Relaxed point defects in Cd2ZnTe3 (Cc)

Each is one defect in a periodic cell, named by the atoms that it adds and removes. Nearby atoms may have rearranged, and its site needn't be the most stable one. Unless it was free, the lattice is the bulk crystal's, which may come from another functional.

One Zn vacancy (Cd20Te30Zn9), relaxed in r2SCAN:
59
Lattice="-10.4168 0 7.3747 -9.1789 -6.8094 -7.3957 -10.4168 -13.6188 7.3747" pbc="T T T"
Te -9.052 -5.657 -4.56
Cd -14.378 -10.183 -3.706
Cd -10.464 -7.96 -3.692
Te -14.396 -5.77 -1.038
Te -6.571 -5.79 -1.039
Te -14.426 -10.109 -0.874
Te -18.166 -7.956 -0.888
Te -10.361 -7.964 -0.863
Cd -15.639 -12.587 -0.064
Cd -11.71 -10.365 -0.052
Cd -11.707 -5.572 -0.059
Cd -7.915 -3.465 -0.051
Cd -19.588 -19.28 -0.02
Cd -19.571 -10.272 -0.033
Zn -15.648 -7.898 -0.038
Zn -7.845 -7.901 -0.022
Te -19.62 -14.643 2.639
Te -15.688 -7.831 2.643
Te -7.86 -7.829 2.653
Te -3.939 -1.025 2.676
Te -15.697 -17.161 2.782
Te -23.552 -17.142 2.821
Te -23.384 -12.493 2.816
Te -15.533 -12.484 2.797
Te -11.81 -10.374 2.794
Te -19.629 -10.349 2.798
Te -11.643 -5.635 2.796
Te -7.887 -3.521 2.802
Cd -9.117 -10.181 3.65
Cd -13.022 -7.957 3.649
Zn -9.131 -5.705 3.649
Cd -16.965 -14.775 3.672
Zn -13.007 -12.616 3.683
Zn -20.864 -12.528 3.73
Cd -16.937 -10.181 3.664
Zn -16.953 -5.71 3.661
Cd -12.994 -3.253 3.663
Cd -20.862 -16.97 3.767
Cd -24.842 -14.766 3.78
Te -20.947 -12.726 6.345
Te -9.141 -5.796 6.334
Te -13.069 -12.597 6.365
Te -20.99 -16.739 6.542
Te -24.496 -14.773 6.546
Te -16.841 -14.778 6.508
Te -17.008 -10.084 6.494
Te -9.168 -10.082 6.489
Te -12.926 -7.958 6.49
Te -13.089 -3.277 6.505
Cd -26.046 -16.97 7.302
Cd -18.33 -12.48 7.321
Zn -14.332 -14.713 7.376
Cd -14.324 -10.264 7.395
Zn -10.41 -7.9 7.362
Cd -14.341 -5.665 7.389
Te -22.202 -14.621 9.912
Te -18.131 -12.494 10.172
Cd -19.65 -14.762 11.039
Zn -15.624 -12.519 11.057
